Relaxed structures from a DFT study of the reaction RuCl(CO)* → RuCl* + CO* on Al-terminated RuAl(100) precovered with 5.6 I per nm²

They can include metastable forms and reference structures, such as a clean host or a free molecule. Learned potentials proposed many of the starting structures, and made any amorphous part.

A slab (Al48I6Ru36), relaxed in rev-vdW-DF2 with the first 48 atoms held:
90
Lattice="10.7907 0 0 -4.1503 9.9606 0 0 0 25" pbc="T T F"
Al 0 0 6
Al 4.15 0.83 6
Al 8.3 1.66 6
Al 1.66 2.49 6
Al 5.81 3.32 6
Al -0.83 4.15 6
Al 3.32 4.98 6
Al 7.471 5.81 6
Al 0.83 6.64 6
Al 4.98 7.471 6
Al -1.66 8.3 6
Al 2.49 9.131 6
Ru 2.075 0.415 7.496
Ru 6.225 1.245 7.496
Ru -0.415 2.075 7.496
Ru 3.735 2.905 7.496
Ru 7.886 3.735 7.496
Ru 1.245 4.565 7.496
Ru 5.395 5.395 7.496
Ru -1.245 6.225 7.496
Ru 2.905 7.056 7.496
Ru 7.055 7.886 7.496
Ru 0.415 8.716 7.496
Ru 4.565 9.546 7.496
Al 0 0 8.993
Al 4.15 0.83 8.993
Al 8.3 1.66 8.993
Al 1.66 2.49 8.993
Al 5.81 3.32 8.993
Al -0.83 4.15 8.993
Al 3.32 4.98 8.993
Al 7.471 5.81 8.993
Al 0.83 6.64 8.993
Al 4.98 7.471 8.993
Al -1.66 8.3 8.993
Al 2.49 9.131 8.993
Ru 2.075 0.415 10.489
Ru 6.225 1.245 10.489
Ru -0.415 2.075 10.489
Ru 3.735 2.905 10.489
Ru 7.886 3.735 10.489
Ru 1.245 4.565 10.489
Ru 5.395 5.395 10.489
Ru -1.245 6.225 10.489
Ru 2.905 7.056 10.489
Ru 7.055 7.886 10.489
Ru 0.415 8.716 10.489
Ru 4.565 9.546 10.489
Al 0.019 0 11.972
Al 4.146 0.829 11.981
Al 8.295 1.671 11.984
Al 1.639 2.504 11.985
Al 5.827 3.305 11.979
Al -0.84 4.157 12.019
Al 3.312 4.998 11.971
Al 7.508 5.788 11.984
Al 0.808 6.658 12.002
Al 4.966 7.455 11.97
Al -1.646 8.296 12.008
Al 2.484 9.125 11.98
Ru 2.092 0.448 13.517
Ru 6.222 1.228 13.474
Ru -0.437 2.04 13.507
Ru 3.703 2.936 13.5
Ru 1.263 4.603 13.534
Ru 5.409 5.356 13.466
Ru 2.883 7.081 13.517
Ru 7.035 7.872 13.48
Ru 4.598 9.524 13.492
Ru 7.883 3.702 13.633
Ru -1.223 6.233 13.591
Ru 0.412 8.745 13.578
Al 7.471 5.821 14.794
Al 4.162 0.873 14.904
Al 8.282 1.598 14.915
Al 1.602 2.517 14.89
Al 5.768 3.249 14.886
Al -0.785 4.119 14.924
Al 3.35 5.044 14.874
Al 4.964 7.422 14.863
Al -1.698 8.326 14.921
Al 2.524 9.161 14.903
Al -4.1 9.93 14.891
Al 0.833 6.684 15.003
I 7.899 0.313 17.292
I 4.543 2.129 17.301
I 0.359 3.216 17.313
I 4.594 6.176 17.278
I -2.959 9.079 17.302
I 0.721 7.229 17.55
